Relaxed structures: P42/mnm TaO2(110) on Fm-3m TiN(100)

3 cells of TaO2(110) on 7 of TiN(100), with [001] along [011]; the film is strained by +4.9% and −0.2% in the plane and −2.4% along its normal. The learned potential PET-MAD placed the film on the substrate, for up to three pairs of terminations. DFT then relaxed up to 6 Å on each side of the interface, with the rest of the substrate held and the rest of the film rigid, and the same atoms of each slab alone.

The interface (42 N, 48 O, 24 Ta and 42 Ti atoms), relaxed in r2SCAN+rVV10:
156
Lattice="2.9929 0 0 0 20.9503 0 0 0 38.4" pbc="T T F"
N 0.001 0 6.5
N 0.001 2.993 6.5
N 0.001 5.985 6.5
N 0.001 8.978 6.5
N 0.001 11.971 6.5
N 0.001 14.964 6.5
N 0.001 17.957 6.5
Ti 1.496 1.494 6.683
Ti 1.496 4.487 6.683
Ti 1.496 7.48 6.683
Ti 1.496 10.473 6.683
Ti 1.496 13.466 6.683
Ti 1.496 16.459 6.683
Ti 1.496 19.451 6.683
Ti 2.991 -0.002 8.684
N 1.496 1.495 8.664
Ti 2.991 2.991 8.684
N 1.496 4.488 8.664
Ti 2.991 5.984 8.684
N 1.496 7.481 8.664
Ti 2.991 8.977 8.684
N 1.496 10.473 8.664
Ti 2.991 11.97 8.684
N 1.496 13.466 8.664
Ti 2.991 14.962 8.684
N 1.496 16.459 8.664
Ti 2.991 17.955 8.684
N 1.496 19.452 8.664
N 2.992 -0.001 10.793
Ti 1.494 1.496 10.764
N 2.992 2.992 10.793
Ti 1.494 4.489 10.764
N 2.992 5.984 10.793
Ti 1.494 7.482 10.764
N 2.992 8.977 10.793
Ti 1.494 10.475 10.764
N 2.992 11.97 10.793
Ti 1.494 13.468 10.764
N 2.992 14.963 10.793
Ti 1.494 16.461 10.764
N 2.992 17.956 10.793
Ti 1.494 19.454 10.764
N 1.495 4.481 12.845
N 1.495 7.482 12.847
N 1.495 10.482 12.846
N 1.494 1.489 12.877
Ti 2.991 2.985 12.9
Ti 2.991 5.977 12.889
Ti 2.991 8.986 12.889
Ti 2.991 11.977 12.9
N 1.494 13.474 12.877
Ti 2.991 14.97 12.911
N 1.494 16.461 12.884
Ti 2.991 17.956 12.935
N 1.494 19.452 12.884
Ti 2.991 20.944 12.911
Ti 1.494 4.475 14.938
Ti 1.494 7.481 14.937
Ti 1.494 10.488 14.938
Ti 1.494 1.496 15.008
N 2.991 2.993 15.019
N 2.991 5.992 14.983
N 2.991 8.971 14.983
N 2.991 11.97 15.019
Ti 1.494 13.467 15.008
Ti 1.494 16.442 15.017
N 2.991 17.957 15.049
Ti 1.494 19.472 15.017
N 2.991 0.011 15.073
N 2.991 14.952 15.073
Ti 2.991 5.995 16.948
Ti 2.991 8.968 16.948
N 1.495 4.552 16.99
N 1.495 10.411 16.99
N 1.494 1.561 17.14
Ti 2.991 3.042 17.093
Ti 2.991 11.921 17.093
N 1.494 13.402 17.14
N 1.494 16.443 17.125
Ti 2.99 17.957 17.105
N 1.494 19.471 17.125
Ti 2.99 0.032 17.159
N 1.494 7.481 17.151
Ti 2.99 14.932 17.159
O 0.001 3.716 19.08
O 0.002 11.247 19.08
O 0.001 17.957 19.192
O 1.499 6.044 20.133
O 1.5 8.917 20.133
Ta 0.004 0.486 20.414
Ta 1.497 3.957 20.385
Ta 1.497 11.006 20.386
Ta 0.005 14.476 20.414
O 1.501 1.937 20.512
Ta 0.002 7.481 20.489
O 1.502 13.025 20.512
O 1.501 15.952 20.541
Ta 1.496 17.956 20.474
O 1.501 19.962 20.539
O 0.002 4.073 21.832
O 0.002 10.889 21.832
O 0.001 17.958 21.883
O 0.002 0.407 22.448
O 0.002 7.481 22.395
O 0.002 14.558 22.448
O 1.498 2.528 23.832
Ta 0.001 3.993 23.834
Ta 0.001 10.971 23.833
O 1.498 12.436 23.835
Ta 1.498 0.492 23.855
O 1.498 5.451 23.876
Ta 1.498 7.482 23.884
O 1.498 9.512 23.873
Ta 1.498 14.472 23.855
O 1.498 16.515 23.904
Ta 0.001 17.957 23.876
O 1.498 19.4 23.909
O 0.001 0.5 25.285
O 0.001 7.484 25.285
O 0.001 14.467 25.285
O 0.001 3.986 25.887
O 0.001 10.97 25.887
O 0.001 17.953 25.887
Ta 1.499 3.987 27.243
Ta 1.499 10.97 27.243
Ta 1.499 17.954 27.243
Ta 0.003 0.495 27.331
O 1.496 1.964 27.344
O 1.499 6.011 27.335
Ta 0.003 7.478 27.331
O 1.496 8.947 27.344
O 1.499 12.995 27.335
Ta 0.003 14.462 27.331
O 1.496 15.931 27.344
O 1.499 19.978 27.335
O 0 3.991 28.692
O 0 10.975 28.692
O 0 17.958 28.692
O 0.007 0.487 29.399
O 0.007 7.47 29.399
O 0.007 14.454 29.399
Ta 0.02 3.984 30.551
Ta 0.02 10.968 30.551
Ta 0.02 17.951 30.551
Ta 1.507 0.49 30.861
O 1.511 2.597 30.95
Ta 1.507 7.473 30.861
O 1.511 9.58 30.95
Ta 1.507 14.457 30.861
O 1.511 16.564 30.95
O 1.509 5.364 30.97
O 1.509 12.348 30.97
O 1.509 19.331 30.97
O 0.01 0.5 32.044
O 0.01 7.484 32.044
O 0.01 14.467 32.044

The strained slab of P42/mnm TaO2(110) alone (48 O and 24 Ta atoms), relaxed in r2SCAN+rVV10:
72
Lattice="2.9929 0 0 0 20.9503 0 0 0 25.92" pbc="T T F"
O 0.004 17.971 6.503
O 0.004 4.153 6.566
O 0.004 10.817 6.6
O 1.501 1.939 7.536
O 1.502 13 7.615
O 1.502 15.882 7.638
O 1.501 20.094 7.603
Ta 1.5 17.972 7.664
Ta 1.5 4.139 7.757
Ta 1.5 10.901 7.764
Ta 0.004 0.559 7.924
Ta 0.003 14.44 7.931
O 1.501 6.109 8.022
O 1.501 8.871 8.062
Ta 0.004 7.512 8.701
O 0.004 3.761 9.12
O 0.004 18.007 9.133
O 0.004 11.042 9.202
O 0.004 0.596 9.8
O 0.004 14.449 9.826
O 0.004 6.179 10.227
Ta 0.004 4.194 11.147
O 1.501 2.69 11.25
Ta 1.501 7.342 11.183
Ta 0.004 10.951 11.234
O 1.5 12.434 11.248
O 1.5 16.537 11.189
Ta 0.004 18.031 11.185
O 1.5 19.513 11.19
Ta 1.501 0.644 11.277
O 1.5 9.56 11.285
Ta 1.501 14.493 11.269
O 1.501 5.339 11.872
O 0.004 0.51 12.655
O 0.004 7.494 12.655
O 0.004 14.477 12.655
O 0.004 3.996 13.257
O 0.004 10.979 13.257
O 0.004 17.963 13.257
Ta 1.502 3.997 14.614
Ta 1.502 10.98 14.614
Ta 1.502 17.964 14.614
Ta 0.006 0.505 14.701
O 1.499 1.974 14.714
O 1.502 6.021 14.705
Ta 0.006 7.488 14.701
O 1.499 8.957 14.714
O 1.502 13.004 14.705
Ta 0.006 14.472 14.701
O 1.499 15.941 14.714
O 1.502 19.988 14.705
O 0.003 4.001 16.062
O 0.003 10.985 16.062
O 0.003 17.968 16.062
O 0.01 0.496 16.77
O 0.01 7.48 16.77
O 0.01 14.463 16.77
Ta 0.023 3.994 17.921
Ta 0.023 10.978 17.921
Ta 0.023 17.961 17.921
Ta 1.51 0.5 18.232
Ta 1.51 7.483 18.232
Ta 1.51 14.467 18.232
O 1.514 2.607 18.32
O 1.512 5.374 18.34
O 1.514 9.59 18.32
O 1.512 12.358 18.34
O 1.514 16.574 18.32
O 1.512 19.341 18.34
O 0.013 0.51 19.414
O 0.013 7.494 19.414
O 0.013 14.477 19.414
